Crystal record: Sr2AgPdNi8 (P-6m2)

Sr2AgPdNi8 was built from SrPdAu4 (P-6m2; itself a constructed crystal) by making a 1 + 1 superlattice of Pd and Ag (0001) planes, then replacing Au by Ni.

Method
The geometry is from r2SCAN (VASP, 450 eV cutoff) under symmetry constraints. Values from PBEsol (VASP) and the machine-learned potential MACE-MPA-0 follow a separate relaxation.

Computing times, on virtual CPUs of a shared Intel Xeon server
Method | k-points | One run
r2SCAN (VASP) | 6×6×3 | not given
r2SCAN (GPAW) | 6×6×3 | 37 min on 8 CPUs
PBEsol (VASP) | 6×6×3 | not given
rSCAN (VASP) | 6×6×3 | not given
MACE-MPA-0 | n/a | under 1 s on 1 CPU
One run is the wall time to compute the 12-atom cell from scratch, at fixed geometry with those k-points, plus any analysis of its bands, orbitals and charges, which differs between methods.

r2SCAN tends to overstate a metal's moments. Bulk Sr2AgPdNi8 was computed with parallel spins. At its relaxed geometry under PBEsol, one antiparallel start ends about 15 meV per magnetic atom higher, and no other order was tried. That test may not hold for r2SCAN, which finds much larger moments.

Structure
The crystal is hexagonal (P-6m2). Its primitive cell in extended XYZ format, in Å:
12
Lattice="5.1634 0 0 -2.5817 4.4716 0 0 0 8.0226" pbc="T T T"
Sr 0 0 0
Sr 0 0 4.011
Ag 0 2.981 0
Pd 0 2.981 4.011
Ni 2.582 1.491 0
Ni 2.582 1.491 4.011
Ni 2.582 0.083 2.03
Ni 2.582 0.083 5.992
Ni 1.363 2.194 2.03
Ni 1.363 2.194 5.992
Ni 3.801 2.194 2.03
Ni 3.801 2.194 5.992

Stability
At 0 K, MACE-MPA-0 finds no imaginary vibration in a supercell of 48 atoms.

Properties
Method | Formation energy (eV/atom) | Spin moment per atom (μB) | Volume per atom (Å³) | Bulk modulus (GPa)
r2SCAN | −0.001 | 0.38 | 15.44 | n/a
PBEsol | −0.005 | 0.29 | 15.00 | n/a
MACE-MPA-0 | −0.022 | n/a | 15.94 | 96

It has no band gap in r2SCAN, and the states at the Fermi level are mainly Ni d. With 8×8×4 k-points in place of 6×6×3, r2SCAN gives a spin moment per atom of 0.34 μB.